Relaxed surfaces of Ni3Be2 (P4/mmm)

Miller indices refer to the conventional cell with roughly a = 2.5 Å, c = 27.9 Å. A slab's termination, or an adsorbate's site, needn't be the most stable one. Unless it was free, the lattice is the bulk crystal's, which may come from another functional.

A (001) slab (8 Be and 12 Ni atoms, net moment 2.2 μB), relaxed in RPBE with the first 17 atoms held:
20
Lattice="2.5853 0 0 0 2.5853 0 0 0 40.7939" pbc="T T F"
Ni 0 0 5.757
Be 1.293 1.293 7.033
Ni 0 0 8.445
Be 1.293 1.293 9.782
Ni 0 0 11.138
Be 1.293 1.293 12.497
Ni 0 0 13.853
Be 1.293 1.293 15.217
Ni 0 0 16.578
Be 1.293 1.293 17.939
Ni 0 0 19.303
Be 1.293 1.293 20.66
Ni 0 0 22.019
Be 1.293 1.293 23.374
Ni 0 0 24.718
Be 1.293 1.293 26.098
Ni 0 0 27.416
Ni 1.293 1.293 29.17
Ni 0 0 30.885
Ni 1.293 1.293 32.523

A (001) slab with H added as an adsorbate (32 Be, 1 H and 48 Ni atoms, net moment 8.7 μB), relaxed in RPBE with the first 68 atoms held:
81
Lattice="5.1706 0 0 0 5.1706 0 0 0 40.7939" pbc="T T F"
Ni 1.293 1.293 5.771
Ni 3.878 1.293 5.771
Ni 1.293 3.878 5.771
Ni 3.878 3.878 5.771
Ni 0 0 7.409
Ni 2.585 0 7.409
Ni 0 2.585 7.409
Ni 2.585 2.585 7.409
Ni 1.293 1.293 9.124
Ni 3.878 1.293 9.124
Ni 1.293 3.878 9.124
Ni 3.878 3.878 9.124
Ni 0 0 10.877
Ni 2.585 0 10.877
Ni 0 2.585 10.877
Ni 2.585 2.585 10.877
Be 1.293 1.293 12.195
Be 3.878 1.293 12.195
Be 1.293 3.878 12.195
Be 3.878 3.878 12.195
Ni 0 0 13.576
Ni 2.585 0 13.576
Ni 0 2.585 13.576
Ni 2.585 2.585 13.576
Be 1.293 1.293 14.919
Be 3.878 1.293 14.919
Be 1.293 3.878 14.919
Be 3.878 3.878 14.919
Ni 0 0 16.275
Ni 2.585 0 16.275
Ni 0 2.585 16.275
Ni 2.585 2.585 16.275
Be 1.293 1.293 17.634
Be 3.878 1.293 17.634
Be 1.293 3.878 17.634
Be 3.878 3.878 17.634
Ni 0 0 18.991
Ni 2.585 0 18.991
Ni 0 2.585 18.991
Ni 2.585 2.585 18.991
Be 1.293 1.293 20.355
Be 3.878 1.293 20.355
Be 1.293 3.878 20.355
Be 3.878 3.878 20.355
Ni 0 0 21.716
Ni 2.585 0 21.716
Ni 0 2.585 21.716
Ni 2.585 2.585 21.716
Be 1.293 1.293 23.077
Be 3.878 1.293 23.077
Be 1.293 3.878 23.077
Be 3.878 3.878 23.077
Ni 0 0 24.441
Ni 2.585 0 24.441
Ni 0 2.585 24.441
Ni 2.585 2.585 24.441
Be 1.293 1.293 25.797
Be 3.878 1.293 25.797
Be 1.293 3.878 25.797
Be 3.878 3.878 25.797
Ni 0 0 27.156
Ni 2.585 0 27.156
Ni 0 2.585 27.156
Ni 2.585 2.585 27.156
Be 1.293 1.293 28.512
Be 3.878 1.293 28.512
Be 1.293 3.878 28.512
Be 3.878 3.878 28.512
Ni 2.587 2.587 29.849
Ni 5.169 2.587 29.849
Ni 2.587 5.169 29.849
Ni 5.169 5.169 29.849
Be 1.293 1.293 31.229
Be 3.878 1.293 31.26
Be 1.293 3.878 31.26
Be 3.878 3.878 31.277
Ni 0.004 0.004 32.552
Ni 2.582 0.004 32.552
Ni 0.004 2.582 32.552
Ni 2.582 2.582 32.552
H 1.293 1.293 32.991

A (001) slab with H added as an adsorbate (32 Be, 1 H and 48 Ni atoms, net moment 8.7 μB), relaxed in RPBE with the first 68 atoms held:
81
Lattice="5.1706 0 0 0 5.1706 0 0 0 40.7939" pbc="T T F"
Ni 1.293 1.293 5.771
Ni 3.878 1.293 5.771
Ni 1.293 3.878 5.771
Ni 3.878 3.878 5.771
Ni 0 0 7.409
Ni 2.585 0 7.409
Ni 0 2.585 7.409
Ni 2.585 2.585 7.409
Ni 1.293 1.293 9.124
Ni 3.878 1.293 9.124
Ni 1.293 3.878 9.124
Ni 3.878 3.878 9.124
Ni 0 0 10.877
Ni 2.585 0 10.877
Ni 0 2.585 10.877
Ni 2.585 2.585 10.877
Be 1.293 1.293 12.195
Be 3.878 1.293 12.195
Be 1.293 3.878 12.195
Be 3.878 3.878 12.195
Ni 0 0 13.576
Ni 2.585 0 13.576
Ni 0 2.585 13.576
Ni 2.585 2.585 13.576
Be 1.293 1.293 14.919
Be 3.878 1.293 14.919
Be 1.293 3.878 14.919
Be 3.878 3.878 14.919
Ni 0 0 16.275
Ni 2.585 0 16.275
Ni 0 2.585 16.275
Ni 2.585 2.585 16.275
Be 1.293 1.293 17.634
Be 3.878 1.293 17.634
Be 1.293 3.878 17.634
Be 3.878 3.878 17.634
Ni 0 0 18.991
Ni 2.585 0 18.991
Ni 0 2.585 18.991
Ni 2.585 2.585 18.991
Be 1.293 1.293 20.355
Be 3.878 1.293 20.355
Be 1.293 3.878 20.355
Be 3.878 3.878 20.355
Ni 0 0 21.716
Ni 2.585 0 21.716
Ni 0 2.585 21.716
Ni 2.585 2.585 21.716
Be 1.293 1.293 23.077
Be 3.878 1.293 23.077
Be 1.293 3.878 23.077
Be 3.878 3.878 23.077
Ni 0 0 24.441
Ni 2.585 0 24.441
Ni 0 2.585 24.441
Ni 2.585 2.585 24.441
Be 1.293 1.293 25.797
Be 3.878 1.293 25.797
Be 1.293 3.878 25.797
Be 3.878 3.878 25.797
Ni 0 0 27.156
Ni 2.585 0 27.156
Ni 0 2.585 27.156
Ni 2.585 2.585 27.156
Be 1.293 1.293 28.512
Be 3.878 1.293 28.512
Be 1.293 3.878 28.512
Be 3.878 3.878 28.512
Ni 0 0.003 29.85
Ni 0 2.583 29.85
Ni 2.585 0.002 29.852
Ni 2.585 2.583 29.852
Be 1.283 3.878 31.242
Be 3.888 3.878 31.242
Be 1.297 1.293 31.266
Be 3.874 1.293 31.266
Ni 2.585 2.588 32.526
Ni 2.585 5.168 32.526
Ni 0 2.612 32.568
Ni 0 5.144 32.568
H 0 3.878 33.601

A (001) slab with H added as an adsorbate (32 Be, 1 H and 48 Ni atoms, net moment 8.2 μB), relaxed in RPBE with the first 68 atoms held:
81
Lattice="5.1706 0 0 0 5.1706 0 0 0 40.7939" pbc="T T F"
Ni 0 0 5.757
Ni 2.585 0 5.757
Ni 0 2.585 5.757
Ni 2.585 2.585 5.757
Be 1.293 1.293 7.033
Be 3.878 1.293 7.033
Be 1.293 3.878 7.033
Be 3.878 3.878 7.033
Ni 0 0 8.445
Ni 2.585 0 8.445
Ni 0 2.585 8.445
Ni 2.585 2.585 8.445
Be 1.293 1.293 9.782
Be 3.878 1.293 9.782
Be 1.293 3.878 9.782
Be 3.878 3.878 9.782
Ni 0 0 11.138
Ni 2.585 0 11.138
Ni 0 2.585 11.138
Ni 2.585 2.585 11.138
Be 1.293 1.293 12.497
Be 3.878 1.293 12.497
Be 1.293 3.878 12.497
Be 3.878 3.878 12.497
Ni 0 0 13.853
Ni 2.585 0 13.853
Ni 0 2.585 13.853
Ni 2.585 2.585 13.853
Be 1.293 1.293 15.217
Be 3.878 1.293 15.217
Be 1.293 3.878 15.217
Be 3.878 3.878 15.217
Ni 0 0 16.578
Ni 2.585 0 16.578
Ni 0 2.585 16.578
Ni 2.585 2.585 16.578
Be 1.293 1.293 17.939
Be 3.878 1.293 17.939
Be 1.293 3.878 17.939
Be 3.878 3.878 17.939
Ni 0 0 19.303
Ni 2.585 0 19.303
Ni 0 2.585 19.303
Ni 2.585 2.585 19.303
Be 1.293 1.293 20.66
Be 3.878 1.293 20.66
Be 1.293 3.878 20.66
Be 3.878 3.878 20.66
Ni 0 0 22.019
Ni 2.585 0 22.019
Ni 0 2.585 22.019
Ni 2.585 2.585 22.019
Be 1.293 1.293 23.374
Be 3.878 1.293 23.374
Be 1.293 3.878 23.374
Be 3.878 3.878 23.374
Ni 0 0 24.718
Ni 2.585 0 24.718
Ni 0 2.585 24.718
Ni 2.585 2.585 24.718
Be 1.293 1.293 26.098
Be 3.878 1.293 26.098
Be 1.293 3.878 26.098
Be 3.878 3.878 26.098
Ni 0 0 27.416
Ni 2.585 0 27.416
Ni 0 2.585 27.416
Ni 2.585 2.585 27.416
Ni 1.299 1.299 29.168
Ni 3.872 1.299 29.168
Ni 1.299 3.872 29.168
Ni 3.872 3.872 29.168
Ni 0 0 30.838
Ni 2.585 0 30.872
Ni 0 2.585 30.872
Ni 2.585 2.585 30.924
Ni 1.275 1.275 32.541
Ni 3.896 1.275 32.541
Ni 1.275 3.896 32.541
Ni 3.896 3.896 32.541
H 0 0 33.051

A (001) slab with OH added as an adsorbate (32 Be, 1 H, 48 Ni and 1 O atoms, net moment 8.7 μB), relaxed in RPBE with the first 68 atoms held:
82
Lattice="5.1706 0 0 0 5.1706 0 0 0 40.7939" pbc="T T F"
Ni 0 0 5.757
Ni 2.585 0 5.757
Ni 0 2.585 5.757
Ni 2.585 2.585 5.757
Be 1.293 1.293 7.033
Be 3.878 1.293 7.033
Be 1.293 3.878 7.033
Be 3.878 3.878 7.033
Ni 0 0 8.445
Ni 2.585 0 8.445
Ni 0 2.585 8.445
Ni 2.585 2.585 8.445
Be 1.293 1.293 9.782
Be 3.878 1.293 9.782
Be 1.293 3.878 9.782
Be 3.878 3.878 9.782
Ni 0 0 11.138
Ni 2.585 0 11.138
Ni 0 2.585 11.138
Ni 2.585 2.585 11.138
Be 1.293 1.293 12.497
Be 3.878 1.293 12.497
Be 1.293 3.878 12.497
Be 3.878 3.878 12.497
Ni 0 0 13.853
Ni 2.585 0 13.853
Ni 0 2.585 13.853
Ni 2.585 2.585 13.853
Be 1.293 1.293 15.217
Be 3.878 1.293 15.217
Be 1.293 3.878 15.217
Be 3.878 3.878 15.217
Ni 0 0 16.578
Ni 2.585 0 16.578
Ni 0 2.585 16.578
Ni 2.585 2.585 16.578
Be 1.293 1.293 17.939
Be 3.878 1.293 17.939
Be 1.293 3.878 17.939
Be 3.878 3.878 17.939
Ni 0 0 19.303
Ni 2.585 0 19.303
Ni 0 2.585 19.303
Ni 2.585 2.585 19.303
Be 1.293 1.293 20.66
Be 3.878 1.293 20.66
Be 1.293 3.878 20.66
Be 3.878 3.878 20.66
Ni 0 0 22.019
Ni 2.585 0 22.019
Ni 0 2.585 22.019
Ni 2.585 2.585 22.019
Be 1.293 1.293 23.374
Be 3.878 1.293 23.374
Be 1.293 3.878 23.374
Be 3.878 3.878 23.374
Ni 0 0 24.718
Ni 2.585 0 24.718
Ni 0 2.585 24.718
Ni 2.585 2.585 24.718
Be 1.293 1.293 26.098
Be 3.878 1.293 26.098
Be 1.293 3.878 26.098
Be 3.878 3.878 26.098
Ni 0 0 27.416
Ni 2.585 0 27.416
Ni 0 2.585 27.416
Ni 2.585 2.585 27.416
Ni 1.294 1.293 29.159
Ni 3.877 1.293 29.159
Ni 1.294 3.877 29.173
Ni 3.877 3.877 29.173
Ni 0 0.016 30.867
Ni 2.585 0.038 30.875
Ni 2.585 2.544 30.885
Ni 0 2.572 30.869
Ni 1.316 3.884 32.454
Ni 3.855 3.884 32.454
Ni 1.314 1.283 32.642
Ni 3.857 1.283 32.642
O 0 1.373 34.085
H 0 0.556 34.615

A (001) slab with OH added as an adsorbate (32 Be, 1 H, 48 Ni and 1 O atoms, net moment 8.6 μB), relaxed in RPBE with the first 68 atoms held:
82
Lattice="5.1706 0 0 0 5.1706 0 0 0 40.7939" pbc="T T F"
Ni 1.293 1.293 5.771
Ni 3.878 1.293 5.771
Ni 1.293 3.878 5.771
Ni 3.878 3.878 5.771
Ni 0 0 7.409
Ni 2.585 0 7.409
Ni 0 2.585 7.409
Ni 2.585 2.585 7.409
Ni 1.293 1.293 9.124
Ni 3.878 1.293 9.124
Ni 1.293 3.878 9.124
Ni 3.878 3.878 9.124
Ni 0 0 10.877
Ni 2.585 0 10.877
Ni 0 2.585 10.877
Ni 2.585 2.585 10.877
Be 1.293 1.293 12.195
Be 3.878 1.293 12.195
Be 1.293 3.878 12.195
Be 3.878 3.878 12.195
Ni 0 0 13.576
Ni 2.585 0 13.576
Ni 0 2.585 13.576
Ni 2.585 2.585 13.576
Be 1.293 1.293 14.919
Be 3.878 1.293 14.919
Be 1.293 3.878 14.919
Be 3.878 3.878 14.919
Ni 0 0 16.275
Ni 2.585 0 16.275
Ni 0 2.585 16.275
Ni 2.585 2.585 16.275
Be 1.293 1.293 17.634
Be 3.878 1.293 17.634
Be 1.293 3.878 17.634
Be 3.878 3.878 17.634
Ni 0 0 18.991
Ni 2.585 0 18.991
Ni 0 2.585 18.991
Ni 2.585 2.585 18.991
Be 1.293 1.293 20.355
Be 3.878 1.293 20.355
Be 1.293 3.878 20.355
Be 3.878 3.878 20.355
Ni 0 0 21.716
Ni 2.585 0 21.716
Ni 0 2.585 21.716
Ni 2.585 2.585 21.716
Be 1.293 1.293 23.077
Be 3.878 1.293 23.077
Be 1.293 3.878 23.077
Be 3.878 3.878 23.077
Ni 0 0 24.441
Ni 2.585 0 24.441
Ni 0 2.585 24.441
Ni 2.585 2.585 24.441
Be 1.293 1.293 25.797
Be 3.878 1.293 25.797
Be 1.293 3.878 25.797
Be 3.878 3.878 25.797
Ni 0 0 27.156
Ni 2.585 0 27.156
Ni 0 2.585 27.156
Ni 2.585 2.585 27.156
Be 1.293 1.293 28.512
Be 3.878 1.293 28.512
Be 1.293 3.878 28.512
Be 3.878 3.878 28.512
Ni 0.009 2.585 29.848
Ni 2.576 2.585 29.848
Ni 0.004 0 29.856
Ni 2.582 0 29.856
Be 3.878 1.278 31.205
Be 3.878 3.895 31.211
Be 1.293 1.239 31.266
Be 1.293 3.928 31.264
Ni 0.007 2.586 32.455
Ni 2.579 2.586 32.455
Ni 2.639 5.166 32.596
Ni 5.117 5.166 32.596
O 3.878 0.088 34.126
H 3.878 4.42 34.621

A (001) slab with OH added as an adsorbate (32 Be, 1 H, 48 Ni and 1 O atoms, net moment 8.7 μB), relaxed in RPBE with the first 68 atoms held:
82
Lattice="5.1706 0 0 0 5.1706 0 0 0 40.7939" pbc="T T F"
Ni 0 0 5.757
Ni 2.585 0 5.757
Ni 0 2.585 5.757
Ni 2.585 2.585 5.757
Be 1.293 1.293 7.033
Be 3.878 1.293 7.033
Be 1.293 3.878 7.033
Be 3.878 3.878 7.033
Ni 0 0 8.445
Ni 2.585 0 8.445
Ni 0 2.585 8.445
Ni 2.585 2.585 8.445
Be 1.293 1.293 9.782
Be 3.878 1.293 9.782
Be 1.293 3.878 9.782
Be 3.878 3.878 9.782
Ni 0 0 11.138
Ni 2.585 0 11.138
Ni 0 2.585 11.138
Ni 2.585 2.585 11.138
Be 1.293 1.293 12.497
Be 3.878 1.293 12.497
Be 1.293 3.878 12.497
Be 3.878 3.878 12.497
Ni 0 0 13.853
Ni 2.585 0 13.853
Ni 0 2.585 13.853
Ni 2.585 2.585 13.853
Be 1.293 1.293 15.217
Be 3.878 1.293 15.217
Be 1.293 3.878 15.217
Be 3.878 3.878 15.217
Ni 0 0 16.578
Ni 2.585 0 16.578
Ni 0 2.585 16.578
Ni 2.585 2.585 16.578
Be 1.293 1.293 17.939
Be 3.878 1.293 17.939
Be 1.293 3.878 17.939
Be 3.878 3.878 17.939
Ni 0 0 19.303
Ni 2.585 0 19.303
Ni 0 2.585 19.303
Ni 2.585 2.585 19.303
Be 1.293 1.293 20.66
Be 3.878 1.293 20.66
Be 1.293 3.878 20.66
Be 3.878 3.878 20.66
Ni 0 0 22.019
Ni 2.585 0 22.019
Ni 0 2.585 22.019
Ni 2.585 2.585 22.019
Be 1.293 1.293 23.374
Be 3.878 1.293 23.374
Be 1.293 3.878 23.374
Be 3.878 3.878 23.374
Ni 0 0 24.718
Ni 2.585 0 24.718
Ni 0 2.585 24.718
Ni 2.585 2.585 24.718
Be 1.293 1.293 26.098
Be 3.878 1.293 26.098
Be 1.293 3.878 26.098
Be 3.878 3.878 26.098
Ni 0 0 27.416
Ni 2.585 0 27.416
Ni 0 2.585 27.416
Ni 2.585 2.585 27.416
Ni 1.303 1.303 29.166
Ni 3.868 1.303 29.166
Ni 1.303 3.868 29.166
Ni 3.868 3.868 29.166
Ni 0 0 30.8
Ni 2.585 0 30.869
Ni 0 2.585 30.869
Ni 2.585 2.585 30.961
Ni 1.297 1.297 32.56
Ni 3.874 1.297 32.56
Ni 1.297 3.874 32.56
Ni 3.874 3.874 32.56
O 0 0 33.717
H 0 0 34.692
